Relaxed point defects in Ba2Ta2O7 (Cmcm)

Each is one defect in a periodic cell, named by the atoms that it adds and removes. Nearby atoms may have rearranged, and its site needn't be the most stable one. Unless it was free, the lattice is the bulk crystal's, which may come from another functional.

Ba in place of one O atom (Ba17O55Ta16, charge +2), loosely relaxed in r2SCAN:
88
Lattice="8.0839 0 5.882 -8.0839 0 5.882 2.021 -13.6827 0" pbc="T T T"
Ba -0.118 -12.249 1.448
Ba 2.052 -3.69 1.412
Ta 2.043 -9.651 1.466
O -0.022 -9.593 1.462
Ta -0.17 -1.404 1.46
Ba 2.011 -6.582 1.564
O 2.003 -11.175 2.811
O -1.942 -7.941 2.816
O -2.052 -10.849 2.939
O 0.006 -2.747 2.857
O 4.044 -2.656 2.869
O -0.012 -0.069 2.929
O 2.029 -8.534 2.966
O 0.132 -5.592 3.027
O 3.895 -5.531 3.002
Ba -4.021 -8.203 4.34
O -4.04 -12.253 4.404
O 0.001 -12.281 4.395
O 4.044 -12.25 4.371
Ta -2.018 -12.071 4.395
Ta 6.061 -12.072 4.404
Ta -4.047 -4.389 4.379
Ta 0.01 -4.394 4.422
Ta 4.036 -4.392 4.446
O -2.027 -4.158 4.416
O 6.061 -4.156 4.433
O 2.02 -4.053 4.445
Ba -2.03 -1.42 4.386
Ba 2.027 -1.36 4.391
Ba 6.055 -1.421 4.409
Ta 2.017 -12.147 4.454
Ba -0.029 -8.201 4.524
Ba 4.077 -8.227 4.525
O -0.006 -5.654 5.741
O 4.048 -5.676 5.731
O 2.056 -13.628 5.841
O 6.029 -13.637 5.84
O -1.974 -10.83 5.83
O 2.024 -10.807 5.796
O 6.031 -10.826 5.829
O -4.247 -5.497 5.843
O 8.287 -5.54 5.832
O -1.993 -13.601 5.872
O -6.08 -11.116 5.934
O -6.056 -8.447 5.919
O -0.014 -2.731 5.872
O 4.027 -2.742 5.877
O 8.103 -2.716 5.902
O -4.045 -2.641 5.901
O -2.111 -7.937 6.037
O 2.027 -7.892 6.028
O 6.148 -7.916 6.034
Ba -3.989 -12.323 7.33
Ba 0.028 -12.094 7.334
Ba 4.052 -12.145 7.336
O -4.017 -9.628 7.342
O 0.001 -9.403 7.341
O 4.053 -9.418 7.341
Ba -2.065 -5.548 7.349
Ba 6.11 -5.513 7.348
Ta 0.041 -1.534 7.339
Ta 3.976 -1.522 7.342
Ta -3.86 -1.361 7.341
O 2.008 -1.308 7.336
O 5.979 -1.288 7.316
O -1.93 -1.181 7.317
Ta -2.061 -9.222 7.36
Ta 2.032 -9.152 7.354
Ta 6.117 -9.194 7.359
Ba 2.018 -5.488 7.372
O -2.104 -7.96 8.696
O 2.028 -7.908 8.691
O 6.037 -13.653 8.81
O -1.993 -13.614 8.779
O 2.051 -13.641 8.821
O -1.975 -10.853 8.819
O 4.045 -2.76 8.783
O -0.031 -2.749 8.785
O 2.022 -10.828 8.851
O -0.025 -5.675 8.99
O 4.065 -5.693 8.993
Ta 2.014 -12.151 10.22
Ba -0.014 -8.176 10.222
O 2.021 -4.035 10.201
O -0.001 -12.284 10.267
Ta 0.011 -4.387 10.284
Ba 2.028 -1.35 10.278
O -0.014 -0.038 11.743

Ba in place of one O atom (Ba17O55Ta16, charge +4), loosely relaxed in r2SCAN:
88
Lattice="8.0839 0 5.882 -8.0839 0 5.882 2.021 -13.6827 0" pbc="T T T"
O 2.016 -13.523 0.037
O 0.022 -9.588 1.327
Ba -0.079 -12.291 1.458
Ta 2.022 -9.588 1.526
Ta -0.021 -1.472 1.517
O 2.029 -1.369 1.491
Ba 2.028 -4.402 1.705
O 2.023 -7.821 1.941
O -2.003 -8.089 2.735
O 2.021 -13.582 2.925
O -2.042 -10.926 2.937
O 4.025 -2.755 2.943
O 0.029 -2.716 2.946
O 6.07 -13.666 2.951
O 2.017 -10.737 3.034
O -4.049 -0.015 2.961
O 0.123 -5.596 3.122
O 3.919 -5.604 3.126
Ba -3.826 -9.252 4.206
Ba 0.059 -7.982 4.298
Ba 3.988 -7.984 4.297
O 0.017 -12.3 4.389
O 4.026 -12.289 4.391
O -4.048 -12.241 4.41
Ta -1.979 -12.2 4.388
Ta 6.021 -12.196 4.389
O -2.01 -4.18 4.428
O 6.048 -4.165 4.447
Ba -2.016 -1.461 4.436
Ta 2.021 -12.203 4.498
Ta -3.989 -4.391 4.472
Ta 0.002 -4.42 4.523
Ta 4.039 -4.423 4.528
Ba 2.029 -1.438 4.457
Ba 6.038 -1.441 4.453
O 2.017 -4.1 4.563
Ba -6.084 -6.86 5.167
O -6.061 -10.596 5.669
O -2.029 -10.905 5.814
O 6.075 -10.913 5.825
O -0.023 -5.694 5.823
O 4.063 -5.704 5.823
O 6.055 -13.678 5.872
O -2.009 -13.65 5.883
O 2.023 -13.636 5.857
O 2.021 -10.881 5.868
O -2.104 -8.035 5.852
O 6.149 -8.039 5.852
O 4.051 -2.766 5.929
O -4.032 -2.706 5.91
O -0.023 -2.745 5.929
O 8.088 -2.627 5.892
O -4.161 -5.445 5.986
O 8.194 -5.402 6.01
O 2.022 -7.923 6.051
O -4.061 -9.592 7.212
Ta -2.032 -9.266 7.197
Ta 6.076 -9.268 7.199
Ba -3.971 -12.292 7.34
Ba -0.008 -12.23 7.339
Ba 4.059 -12.249 7.342
O -0.011 -9.516 7.278
O 4.055 -9.517 7.282
Ta 2.023 -9.261 7.291
Ba 2.018 -5.492 7.416
Ta 0.004 -1.586 7.412
Ta 4.033 -1.575 7.395
Ta -4.004 -1.518 7.382
O 2.007 -1.372 7.383
O -1.999 -1.336 7.391
O 6.051 -1.348 7.391
Ba -2.038 -5.668 7.474
Ba 6.068 -5.669 7.479
O -2.03 -8.084 8.613
O -1.999 -10.915 8.828
O 2.022 -10.949 8.774
O -0.008 -2.807 8.834
O 4.04 -2.81 8.831
O 2.025 -13.681 8.882
O 2.017 -8.235 8.856
O 0.08 -5.767 9.193
O 3.948 -5.787 9.174
Ba -0.215 -9.264 10.088
Ta 2.022 -12.199 10.24
O 0.006 -12.241 10.292
Ba 2.037 -1.45 10.333
Ta -0.061 -4.368 10.368
O 2.019 -4.142 10.355

Ba in place of one O atom (Ba17O55Ta16, charge +3, atomic moments summing to 0.4 μB), loosely relaxed in r2SCAN:
88
Lattice="8.0839 0 5.882 -8.0839 0 5.882 2.021 -13.6827 0" pbc="T T T"
Ba 2.064 -3.693 1.423
Ba -0.126 -12.239 1.451
O -0.028 -9.6 1.46
Ta 2.027 -9.641 1.465
Ba 2.019 -6.583 1.549
Ta -0.226 -1.398 1.456
O 1.994 -11.172 2.824
O -1.946 -7.936 2.812
O -2.052 -10.85 2.944
O 0.032 -2.732 2.854
O 4.023 -2.631 2.863
O 0.031 -0.075 2.901
O 2.026 -8.524 2.956
O 0.141 -5.586 3.019
O 3.892 -5.513 2.992
Ba -4.024 -8.2 4.338
O -4.039 -12.265 4.398
O -0.003 -12.314 4.401
O 4.044 -12.263 4.385
Ta -2.022 -12.062 4.389
Ta 6.059 -12.064 4.411
Ta -4.046 -4.392 4.377
Ta 0.015 -4.398 4.418
Ta 4.039 -4.393 4.446
O -2.025 -4.147 4.41
O 6.065 -4.144 4.433
Ba -2.027 -1.433 4.385
Ba 2.029 -1.368 4.413
Ba 6.056 -1.432 4.407
Ta 2.018 -12.141 4.459
Ba -0.029 -8.179 4.516
Ba 4.071 -8.216 4.517
O 2.022 -4.048 4.451
O -0.006 -5.656 5.734
O 4.051 -5.681 5.723
O 2.047 -13.637 5.849
O -1.974 -10.841 5.828
O 2.02 -10.811 5.796
O 6.031 -10.831 5.831
O -4.242 -5.484 5.849
O 8.287 -5.538 5.837
O -2.028 -13.611 5.904
O 6.037 -13.649 5.852
O -6.089 -11.125 5.934
O -6.057 -8.45 5.916
O -0.008 -2.73 5.878
O 4.025 -2.74 5.881
O 8.131 -2.704 5.909
O -4.068 -2.617 5.907
O -8.058 -0.052 5.89
O -2.114 -7.94 6.033
O 2.025 -7.887 6.026
O 6.143 -7.915 6.029
Ba -3.989 -12.293 7.334
Ba 0.034 -12.076 7.336
Ba 4.048 -12.133 7.336
O -4.02 -9.646 7.343
O -0.003 -9.405 7.342
O 4.05 -9.419 7.341
Ba -2.061 -5.549 7.349
Ba 6.11 -5.518 7.349
Ta 0.061 -1.538 7.339
Ta 3.964 -1.521 7.341
Ta -3.801 -1.336 7.337
O 2.008 -1.314 7.336
O 5.98 -1.327 7.326
O -1.929 -1.226 7.327
Ta -2.062 -9.214 7.358
Ta 6.109 -9.183 7.356
Ta 2.029 -9.139 7.352
Ba 2.02 -5.485 7.368
O -2.108 -7.958 8.693
O 2.027 -7.902 8.689
O 6.041 -13.662 8.802
O -2.03 -13.62 8.754
O 2.044 -13.647 8.817
O -1.974 -10.86 8.829
O 4.037 -2.757 8.778
O -0.018 -2.747 8.78
O 2.019 -10.827 8.859
O -0.021 -5.677 8.993
O 4.064 -5.696 8.997
Ta 2.016 -12.143 10.216
Ba -0.015 -8.165 10.221
O 2.023 -4.033 10.202
O -0.003 -12.315 10.267
Ta 0.017 -4.394 10.287
Ba 2.029 -1.358 10.253

Ba in place of one O atom (Ba17O55Ta16, charge +5, atomic moments summing to 0.9 μB), loosely relaxed in r2SCAN:
88
Lattice="8.0839 0 5.882 -8.0839 0 5.882 2.021 -13.6827 0" pbc="T T T"
O 2.016 -13.532 0.038
O 0.018 -9.58 1.344
Ba -0.077 -12.29 1.462
Ta 2.021 -9.591 1.529
Ta -0.018 -1.469 1.521
O 2.031 -1.375 1.49
Ba 2.025 -4.417 1.721
O 2.02 -7.813 1.914
O -2.026 -8.082 2.737
O 2.022 -13.59 2.923
O -2.042 -10.923 2.942
O 4.024 -2.759 2.945
O 0.033 -2.721 2.945
O 6.069 -13.673 2.95
O 2.018 -10.732 3.046
O -4.045 -0.018 2.963
O 0.115 -5.594 3.118
O 3.928 -5.598 3.119
Ba -3.839 -9.265 4.214
Ba 0.047 -7.997 4.292
Ba 3.994 -8.001 4.29
O 0.018 -12.3 4.392
O 4.027 -12.295 4.394
O -4.049 -12.242 4.412
Ta -1.976 -12.196 4.388
Ta 6.018 -12.193 4.391
O -2.01 -4.179 4.42
O 6.049 -4.167 4.448
Ba -2.004 -1.44 4.435
Ta 2.022 -12.199 4.501
Ta 0.013 -4.416 4.52
Ta 4.03 -4.417 4.526
Ta -3.958 -4.34 4.472
Ba 2.026 -1.433 4.459
Ba 6.034 -1.423 4.452
O 2.018 -4.111 4.56
O -6.065 -10.604 5.687
O -2.035 -10.91 5.821
O 6.078 -10.913 5.829
O -0.029 -5.698 5.813
O 4.068 -5.709 5.811
O -2.008 -13.662 5.885
O 2.023 -13.645 5.86
O 2.022 -10.892 5.879
O -2.112 -8.036 5.854
O 6.149 -8.04 5.854
O -0.026 -2.753 5.931
O 4.055 -2.774 5.932
O -4.044 -2.725 5.908
O 8.105 -2.633 5.884
O 4.034 -0.004 5.882
O 2.019 -7.941 6.034
O -4.146 -5.437 5.969
O 8.196 -5.383 6.003
O -4.062 -9.585 7.226
Ta -2.026 -9.266 7.198
Ta 6.065 -9.268 7.201
Ba -3.974 -12.291 7.341
Ba -0.007 -12.233 7.339
Ba 4.058 -12.249 7.343
O -0.013 -9.521 7.276
O 4.053 -9.521 7.28
Ta 2.02 -9.268 7.288
Ba 2.016 -5.558 7.377
Ta 0.005 -1.585 7.406
Ta 4.033 -1.568 7.388
Ta -4.005 -1.513 7.389
O 2.008 -1.376 7.384
O 6.054 -1.359 7.388
O -2.001 -1.348 7.391
Ba -2.026 -5.673 7.478
Ba 6.072 -5.675 7.465
O -2.014 -8.079 8.615
O -2.002 -10.915 8.834
O 2.019 -10.941 8.786
O 2.015 -8.223 8.842
O -0.001 -2.798 8.846
O 4.037 -2.811 8.842
O 2.022 -13.677 8.88
O 3.922 -5.763 9.183
O 0.116 -5.726 9.191
Ba -0.207 -9.277 10.095
Ta 2.02 -12.202 10.239
O 0.003 -12.242 10.296
Ba 2.034 -1.419 10.326
Ta -0.09 -4.327 10.379
O 2.028 -4.145 10.355
Ba 1.994 -6.846 11.033

Ta in place of one O atom (Ba16O55Ta17, charge +1), loosely relaxed in r2SCAN:
88
Lattice="8.0839 0 5.882 -8.0839 0 5.882 2.021 -13.6827 0" pbc="T T T"
Ta 2.1 -9.385 1.406
Ba 2.012 -4.857 1.395
Ta 0.003 -1.55 1.398
O 2.023 -1.435 1.425
O 0.04 -9.693 1.579
O -2.005 -8.067 2.88
O 0.034 -2.783 2.88
O 4.004 -2.833 2.872
O 0.028 -0.057 2.859
O -1.672 -10.901 3.016
O 3.834 -5.73 3.087
O 0.148 -5.588 3.104
O 1.801 -8.886 3.253
Ta 0.572 -10.475 3.701
O -4.036 -12.263 4.337
Ta 2.064 -12.343 4.304
O 4.099 -12.257 4.294
O 6.044 -4.219 4.288
O -2.018 -4.147 4.32
Ta 6.053 -12.134 4.373
Ta 4.028 -4.462 4.42
Ta -4.024 -4.425 4.367
Ta 0.01 -4.283 4.418
Ba -2.062 -1.458 4.363
Ba 6.059 -1.482 4.359
Ba 2.07 -1.434 4.375
Ta -2.029 -12.189 4.465
Ba 4.042 -8.151 4.45
Ba -4.083 -8.048 4.478
O 2.035 -4.095 4.505
O -0.051 -12.372 4.558
Ba -0.082 -7.639 4.634
O 1.834 -10.735 5.597
O 8.126 -5.616 5.736
O -6.016 -10.829 5.833
O 4.111 -5.694 5.769
O -4.078 -5.624 5.76
O 8.106 -2.802 5.833
O -0.01 -2.652 5.793
O 4.024 -0.035 5.824
O -2.078 -10.917 5.893
O 6.07 -10.933 5.854
O -0.064 -5.434 5.859
O -4.037 -2.788 5.859
O 4.066 -2.798 5.862
O -4.098 -0.032 5.858
O 2.03 -13.625 6.007
O 6.143 -8.056 6.075
O -2.111 -7.974 6.105
O 2.061 -7.859 6.084
O -6.091 -7.843 6.34
Ba 8.078 -12.387 7.145
Ba -4.006 -12.275 7.305
Ba 4.05 -12.252 7.289
Ba 0.017 -12.216 7.326
O 4.071 -9.57 7.332
O 0.003 -9.456 7.326
Ta 2.023 -9.229 7.304
Ta -4.027 -1.553 7.329
Ta 4.03 -1.567 7.313
Ta -0.002 -1.506 7.312
O -2.025 -1.382 7.34
O 2.031 -1.405 7.328
O 6.073 -1.425 7.305
Ta -1.972 -9.262 7.417
Ta 6.076 -9.309 7.407
Ba 6.137 -5.629 7.393
Ba 2.057 -5.429 7.356
O -4.048 -9.542 7.461
Ba -2.113 -5.561 7.459
O 2.03 -10.926 8.74
O 2.04 -8.069 8.719
O 6.064 -13.681 8.782
O -1.958 -10.907 8.791
O -1.994 -8.029 8.774
O -0.006 -2.791 8.767
O 4.038 -2.793 8.774
O -4.028 -0.022 8.77
O 0.027 0.001 8.845
O 0.023 -5.729 8.929
O 4.067 -5.727 8.954
O 0.041 -12.314 10.249
Ta 2.03 -12.149 10.2
Ta -0.004 -4.421 10.215
O 2.032 -4.16 10.218
Ba 2.02 -1.461 10.238
Ba 0.067 -8.042 10.354
O 2.059 -13.678 11.73

Ta in place of one O atom (Ba16O55Ta17, charge +3), loosely relaxed in r2SCAN:
88
Lattice="8.0839 0 5.882 -8.0839 0 5.882 2.021 -13.6827 0" pbc="T T T"
Ta 2.101 -9.412 1.326
Ba 2.025 -4.859 1.396
Ta 0.009 -1.553 1.404
O 2.031 -1.41 1.415
O 0.038 -9.655 1.62
O -2.003 -8.03 2.866
O 4.014 -2.835 2.867
O 0.052 -2.746 2.885
O 0.054 -0.005 2.913
O -1.637 -10.844 3.103
O 3.829 -5.738 3.095
O 0.15 -5.567 3.1
O 1.872 -9.151 3.283
Ta 0.526 -10.492 3.652
O -4.037 -12.247 4.341
O 4.07 -12.196 4.323
O 6.046 -4.224 4.308
O -2.019 -4.128 4.299
O -0.018 -12.354 4.424
Ta 2.138 -12.36 4.418
Ta 6.093 -12.12 4.378
Ba 4.055 -8.134 4.443
Ta 4.026 -4.479 4.431
Ta -4.025 -4.422 4.368
Ta 0.008 -4.273 4.414
Ba -2.07 -1.453 4.355
Ba 2.097 -1.455 4.376
Ba 6.048 -1.502 4.369
Ta -2.071 -12.209 4.459
Ba -4.076 -8.024 4.458
O 2.035 -4.089 4.512
Ba -0.074 -7.627 4.608
O 1.862 -10.783 5.632
O 8.139 -5.637 5.747
O -6.053 -10.821 5.819
O 4.101 -5.709 5.773
O -4.071 -5.623 5.752
O -0.074 -5.429 5.845
O -0.023 -2.631 5.796
O -4.055 -0.01 5.825
O 4.015 -0.016 5.806
O -6.029 -13.653 5.857
O -2.069 -10.954 5.907
O 6.095 -10.941 5.875
O -4.039 -2.773 5.864
O 4.067 -2.794 5.873
O 8.094 -2.787 5.852
O 1.982 -13.604 5.967
O -2.09 -7.992 6.074
O 6.137 -8.043 6.062
O 2.048 -7.894 6.055
O -6.097 -7.837 6.361
Ba 8.062 -12.401 7.149
Ba -3.997 -12.294 7.309
Ba 0 -12.216 7.314
Ba 4.081 -12.239 7.326
O 4.075 -9.567 7.347
O 0.006 -9.477 7.337
Ta 2.021 -9.227 7.306
Ta -4.02 -1.569 7.344
Ta -0.004 -1.55 7.334
Ta 4.026 -1.571 7.314
O 2.011 -1.374 7.312
O 6.072 -1.398 7.32
O -4.065 -9.564 7.419
Ta -1.965 -9.273 7.385
Ta 6.06 -9.271 7.401
Ba 6.131 -5.588 7.386
Ba 2.049 -5.457 7.359
O -2.022 -1.368 7.352
Ba -2.117 -5.58 7.464
O 2.041 -8.06 8.705
O -2.005 -8.047 8.745
O 2.041 -13.674 8.848
O 6.036 -13.643 8.769
O -1.983 -10.912 8.805
O 2.02 -10.941 8.754
O -0.003 -2.797 8.754
O 4.019 -2.766 8.775
O -4.044 -0.009 8.775
O 0.016 -5.738 8.937
O 4.062 -5.71 8.949
Ta 2.018 -12.174 10.18
Ta -0.002 -4.451 10.235
O 2.023 -4.153 10.231
O 0.026 -12.311 10.255
Ba 0.053 -8.052 10.322
Ba 2.021 -1.478 10.254

Ta in place of one O atom (Ba16O55Ta17, charge +5), loosely relaxed in r2SCAN:
88
Lattice="8.0839 0 5.882 -8.0839 0 5.882 2.021 -13.6827 0" pbc="T T T"
Ta 2.134 -9.388 1.302
Ba 2.032 -4.911 1.414
Ta 0.019 -1.585 1.359
O 2.038 -1.385 1.402
O 0.067 -9.817 1.63
O 4.035 -2.85 2.847
O 2.054 -13.619 2.884
O -1.906 -8.097 2.889
O 0.074 -2.704 2.879
O -1.65 -10.853 3.078
O 3.825 -5.775 3.112
O 0.137 -5.543 3.137
O 1.755 -9.031 3.192
Ta 0.365 -10.388 3.586
O -0.008 -12.31 4.277
O -4.036 -12.242 4.343
O 4.028 -12.197 4.349
O 6.056 -4.25 4.311
O -2.019 -4.102 4.297
Ba -2.085 -1.467 4.336
Ta 2.15 -12.436 4.378
Ta 6.115 -12.14 4.375
Ta 4.031 -4.521 4.445
Ta -4.015 -4.44 4.384
Ta 0.005 -4.227 4.422
Ba 2.132 -1.495 4.367
Ba 6.048 -1.542 4.361
Ta -2.093 -12.241 4.456
Ba 3.997 -8.145 4.458
Ba -3.988 -7.997 4.504
O 2.047 -4.091 4.51
Ba -0.019 -7.524 4.73
O 1.617 -10.671 5.149
O -1.994 -13.669 5.803
O -6.053 -10.84 5.815
O 4.091 -5.733 5.795
O 8.137 -5.678 5.771
O -4.041 -5.622 5.778
O 8.105 -2.816 5.845
O -0.017 -2.548 5.766
O 4.02 -0.027 5.794
O 2.012 -13.512 5.919
O 6.081 -10.955 5.877
O -1.999 -10.935 5.861
O -0.067 -5.322 5.896
O -4.042 -2.76 5.861
O 4.067 -2.814 5.872
O 6.097 -8.063 6.085
O -2.041 -7.975 6.131
O 2.063 -7.894 6.163
O -6.08 -7.843 6.312
Ba 8.048 -12.472 7.113
Ba -3.978 -12.293 7.291
Ba 4.112 -12.279 7.344
Ba -0.014 -12.216 7.317
Ta -4.011 -1.588 7.344
Ta 4.028 -1.602 7.306
O 2.007 -1.372 7.3
O 6.079 -1.422 7.312
O -2.009 -1.338 7.342
O -4.053 -9.561 7.416
O 4.048 -9.577 7.402
O 0.042 -9.475 7.416
Ta -1.95 -9.265 7.427
Ta 6.003 -9.3 7.402
Ba 6.136 -5.611 7.406
Ba 2.071 -5.329 7.396
Ta 0 -1.576 7.371
Ta 2.021 -9.148 7.488
Ba -2.115 -5.554 7.504
O 2.029 -10.96 8.724
O 0.003 -2.848 8.722
O 6.023 -13.646 8.767
O -2.009 -10.933 8.806
O -2.031 -8.064 8.789
O 2.064 -7.981 8.835
O 4.003 -2.783 8.765
O -4.051 0 8.783
O 0.023 0.001 8.831
O 0.033 -5.785 8.95
O 4.081 -5.73 8.972
O 0.022 -12.309 10.24
Ta 2.017 -12.179 10.187
O 2.024 -4.173 10.246
Ba 2.028 -1.509 10.245
Ta 0.006 -4.512 10.253
Ba 0.009 -8.063 10.369
O 2.053 -13.666 11.707

Ta in place of one O atom (Ba16O55Ta17, charge +7), loosely relaxed in r2SCAN:
88
Lattice="8.0839 0 5.882 -8.0839 0 5.882 2.021 -13.6827 0" pbc="T T T"
O 0.005 -0.002 0.084
Ba -0.033 -12.269 1.546
O 0.016 -9.539 1.483
Ba 2.042 -5.017 1.51
Ta -0.004 -1.527 1.497
O 2.017 -1.473 1.483
Ta 2.023 -9.536 1.698
O 2.028 -7.844 2.326
O -2.092 -8.028 2.887
O -0.028 -5.631 2.943
O 4.107 -2.789 2.936
O 4.021 -0.056 2.936
O 2.035 -13.618 3.005
O -2.027 -10.918 3.05
O 4.081 -5.658 2.968
O -0.047 -2.725 2.967
O -4.03 -0.034 2.988
O 2.019 -10.749 3.145
O 2.022 -4.128 4.247
Ta -0.002 -4.421 4.296
Ta 4.051 -4.434 4.314
Ba 0.07 -7.987 4.38
Ba 3.976 -8.001 4.386
O -2.103 -4.351 4.383
O 6.151 -4.349 4.413
Ta -4.008 -4.238 4.421
Ba -2 -1.442 4.438
Ba 2.025 -1.443 4.418
Ba 6.026 -1.431 4.447
O -4.046 -12.253 4.501
O 0.03 -12.322 4.488
O 4.025 -12.31 4.48
Ta -1.979 -12.183 4.477
Ta 6.025 -12.154 4.493
Ba -3.871 -9.157 4.499
Ta 2.026 -12.198 4.564
O -4.609 -5.926 5.327
O 0.097 -5.609 5.675
O 3.937 -5.63 5.688
O -2.012 -10.959 5.938
O 6.06 -10.927 5.924
O -6.077 -10.738 5.867
O -4.026 -2.953 5.922
O 8.07 -2.901 5.932
O 4.062 -2.779 5.923
O -0.022 -2.746 5.927
O -4.04 -0.087 5.9
O 4.024 -0.029 5.948
O 2.034 -13.641 5.955
O 2.026 -10.86 6.001
O -2.012 -8.08 6.022
O 6.049 -8.07 6.035
O 2.02 -7.967 6.203
Ba 2.019 -4.383 7.016
Ba -1.887 -5.75 7.336
Ba 5.915 -5.737 7.346
Ba -4 -12.289 7.414
Ba -0.017 -12.231 7.437
Ba 4.055 -12.245 7.447
O -4.06 -9.561 7.355
Ta -1.997 -9.28 7.406
Ta 2.021 -9.313 7.37
Ta 6.041 -9.266 7.423
Ta -4.031 -1.524 7.403
Ta -0.035 -1.528 7.378
O 2.011 -1.457 7.406
Ta 4.072 -1.509 7.353
O -2.015 -1.371 7.367
O 6.073 -1.38 7.372
O 0.033 -9.521 7.504
O 4.008 -9.526 7.518
O -1.956 -8.043 8.757
O 3.5 -5.555 8.78
O 0.518 -5.539 8.796
O 4.068 -2.843 8.847
O 2.015 -13.673 8.913
O -2.003 -10.921 8.931
O -0.039 -2.821 8.851
O 2.005 -10.884 8.971
O 2.017 -8.048 9.15
Ta 2.027 -6.269 9.799
Ta 2.016 -12.183 10.341
Ta -0.027 -4.259 10.31
O 2.014 -4.012 10.283
Ba 2.033 -1.379 10.314
O -0.014 -12.293 10.385
Ba -0.178 -9.132 10.383
O 0.555 -5.916 11.226

Ta in place of one O atom (Ba16O55Ta17, charge -1), loosely relaxed in r2SCAN:
88
Lattice="8.0839 0 5.882 -8.0839 0 5.882 2.021 -13.6827 0" pbc="T T T"
Ba -0.021 -12.272 1.467
O -0.009 -9.56 1.465
Ta 2.005 -9.396 1.465
Ba 2.019 -5.94 1.464
Ta 2.029 -2.91 1.463
Ta 0.093 -1.338 1.468
O 2.015 -8.139 2.825
O -1.985 -7.977 2.804
O -1.994 -13.654 2.943
O 2.029 -10.965 2.911
O -2.031 -10.874 2.933
O 0.279 -2.873 2.882
O 3.774 -2.857 2.887
O 2.027 -13.669 3
O 6.062 -13.635 2.988
O 0.034 -5.718 3.101
O 4.004 -5.71 3.097
O -4.041 -12.263 4.392
O 0 -12.252 4.409
O 4.042 -12.262 4.425
Ta -2.015 -12.111 4.387
Ta 2.016 -12.141 4.443
Ta 6.07 -12.112 4.429
Ba -4.026 -8.12 4.37
Ba 4.055 -8.118 4.445
Ta -4.066 -4.428 4.4
Ta 0.027 -4.428 4.421
Ta 4.018 -4.426 4.423
O -2.019 -4.134 4.4
O 6.062 -4.135 4.404
Ba -2.027 -1.471 4.411
Ba 6.058 -1.467 4.408
Ba -0.014 -8.115 4.456
Ba 2.025 -1.42 4.524
O 2.022 -4.234 4.6
O -4.066 -5.712 5.724
O 8.109 -5.715 5.723
O -2.024 -13.633 5.833
O -0.046 -5.675 5.777
O 4.093 -5.678 5.773
O 6.089 -13.653 5.876
O 1.993 -13.648 5.879
O -6.052 -10.964 5.902
O -2.017 -10.879 5.868
O 2.019 -10.864 5.87
O 6.055 -10.874 5.883
O -4.297 -2.856 5.927
O 8.351 -2.868 5.929
O -0.005 -2.771 5.871
O 4.048 -2.775 5.871
O -6.07 -8.139 5.988
O -2.051 -7.973 6.015
O 2.023 -7.961 6.013
O 6.093 -7.976 6.011
Ba -4.017 -12.162 7.349
Ba 0 -12.211 7.348
Ba 4.046 -12.226 7.348
O -4.036 -9.525 7.349
O 0 -9.479 7.349
O 4.045 -9.477 7.348
Ta -2.03 -9.231 7.349
Ta 2.024 -9.22 7.348
Ta 6.072 -9.232 7.348
Ba 2.023 -5.481 7.35
Ta 4.081 -1.557 7.349
O 2.02 -1.359 7.347
Ta -4.127 -1.328 7.349
Ba -2.065 -5.449 7.358
Ba 6.108 -5.446 7.359
Ta -0.042 -1.557 7.35
O -1.996 -1.46 7.352
O 6.039 -1.476 7.352
O -2.049 -7.974 8.685
O 2.024 -7.966 8.688
O 1.996 -13.65 8.82
O -2.019 -10.881 8.83
O 2.021 -10.867 8.825
O -0.005 -2.772 8.827
O 4.039 -2.778 8.823
O -0.041 -5.675 8.929
O 4.085 -5.68 8.93
O 2.022 -4.235 10.117
Ba -0.015 -8.113 10.245
Ba 2.024 -1.42 10.174
O 0.001 -12.25 10.289
Ta 2.016 -12.14 10.255
Ta 0.024 -4.426 10.285
O 2.022 -13.669 11.699
